Relaxed surfaces of MnP2Cu2 (P-3m1)

Miller indices refer to the conventional cell with roughly a = 3.7 Å, c = 5.6 Å. A slab's termination, or an adsorbate's site, needn't be the most stable one. Unless it was free, the lattice is the bulk crystal's, which may come from another functional.

A (01-11) slab (8 Cu, 4 Mn and 8 P atoms, net moment 13.1 μB), relaxed in r2SCAN:
20
Lattice="3.7635 0 0 -1.8818 6.7015 0 0 0 24.5389" pbc="T T F"
Cu 1.882 3.95 7.604
P 0 5.141 7.634
Mn 0 0.023 8.206
P 1.882 1.706 8.205
Cu 0 2.874 8.83
Cu 0 5.301 9.946
P 1.882 6.538 10.615
Mn 1.882 1.586 10.804
P 0 3.287 11.132
Cu 1.882 4.483 11.694
Cu 0 0.273 12.845
P 1.882 1.469 13.407
Mn 0 3.17 13.735
P 1.882 4.919 13.924
Cu 0 6.156 14.593
Cu 1.882 1.882 15.709
P 0 3.05 16.334
Mn 1.882 4.732 16.333
Cu 0 0.805 16.935
P 0 6.316 16.905

A (01-13) slab (14 Cu, 7 Mn and 14 P atoms, net moment 23.9 μB), relaxed in r2SCAN with the first 11 atoms held:
35
Lattice="3.7635 0 0 -1.8818 11.3972 0 0 0 25.7669" pbc="T T F"
Mn 0 5.593 11.209
P 1.882 3.955 11.829
Cu 0 2.629 11.929
Cu 1.882 11.353 12.164
P 0 10.027 12.263
Mn 1.882 8.389 12.883
P 0 6.751 13.504
Cu 1.882 5.425 13.603
Cu 1.882 2.752 13.838
P 0 1.426 13.938
Mn 0 11.185 14.558
P 1.882 1.446 7.194
Cu 0 2.535 7.563
Mn 1.882 11.376 8.04
P 0 9.827 8.336
P 0 4.467 8.579
Cu 1.882 8.726 8.741
Cu 1.882 5.292 9.387
Mn 1.882 2.668 9.518
P 0 1.167 10.184
Cu 0 11.166 10.241
P 1.882 7.242 10.451
Cu 0 8.556 10.464
Cu 0 8.222 15.303
P 1.882 9.535 15.316
Cu 0 5.612 15.526
P 1.882 4.213 15.583
Mn 0 2.713 16.249
Cu 0 0.088 16.38
Cu 1.882 8.051 17.026
P 1.882 0.913 17.188
P 0 6.951 17.431
Mn 1.882 5.402 17.727
Cu 1.882 2.846 18.204
P 0 3.935 18.572

A (01-11) slab (32 Cu, 16 Mn and 32 P atoms, net moment 55.1 μB), relaxed in r2SCAN:
80
Lattice="8.7624 0 0 -0.9365 11.5135 0 0 0 24.5389" pbc="T T F"
P 4.615 3.93 7.412
P -0.227 9.693 7.413
P 6.416 0.539 7.465
P 1.566 6.3 7.467
Cu 4.442 1.648 7.912
Cu -0.408 7.411 7.909
Cu 2.242 4.052 7.968
Cu 6.158 9.803 7.966
Cu -0.173 4.935 8.098
Cu 3.741 10.686 8.083
Mn 8.688 0.379 8.228
Mn 3.839 6.136 8.227
P 0.312 2.735 8.349
Mn 6.726 2.876 8.318
P 6.35 5.318 8.279
Mn 1.881 8.634 8.321
P 1.505 11.076 8.283
P 4.23 8.49 8.353
Cu 2.186 1.69 8.955
Cu 6.101 7.44 8.963
Cu 4.041 3.4 9.743
Cu 7.955 9.157 9.745
Cu 6.318 0.475 9.839
Cu 1.473 6.233 9.841
P 6.222 2.754 10.642
P 3.72 5.639 10.569
P 1.374 8.51 10.644
P 7.631 11.397 10.568
Mn 0.02 2.461 10.907
Mn 6.264 5.276 10.863
Mn 3.935 8.22 10.91
Mn 1.415 11.033 10.864
P 2.603 2.137 11.139
P 0.006 4.963 11.097
P 6.517 7.895 11.144
P 3.919 10.72 11.102
Cu 2.161 4.348 11.645
Cu 6.074 10.107 11.647
Cu 4.706 1.413 11.745
Cu -0.142 7.168 11.744
Cu 0.127 0.183 12.788
Cu 4.039 5.941 12.788
Cu 6.585 3.002 12.886
Cu 1.736 8.761 12.888
P -0.022 2.389 13.43
P 6.143 5.214 13.389
P 3.891 8.145 13.436
P 1.294 10.972 13.393
Mn -0.038 4.889 13.623
Mn 3.877 10.648 13.625
Mn 2.482 2.076 13.669
Mn 6.395 7.833 13.67
P 2.523 4.599 13.889
P 6.438 10.355 13.891
P 5.028 1.711 13.964
P 0.177 7.47 13.964
Cu 7.278 1.12 14.694
Cu 2.424 6.876 14.691
Cu 4.704 3.952 14.787
Cu -0.144 9.709 14.789
Cu 6.558 5.668 15.569
Cu 1.711 11.419 15.578
P 2.392 2.033 16.25
Mn 2.016 4.475 16.211
P -0.333 4.618 16.18
Mn 5.933 10.232 16.214
P 3.585 10.374 16.184
Mn 4.908 1.216 16.305
Mn 0.058 6.972 16.306
P 6.309 7.791 16.254
Cu 0.156 2.423 16.449
Cu 4.069 8.174 16.434
Cu 6.501 3.305 16.566
Cu 4.305 5.698 16.623
Cu 1.655 9.057 16.565
Cu -0.545 11.461 16.621
P 7.18 1.057 17.068
P 4.124 3.416 17.12
P 2.331 6.809 17.065
P -0.718 9.178 17.121
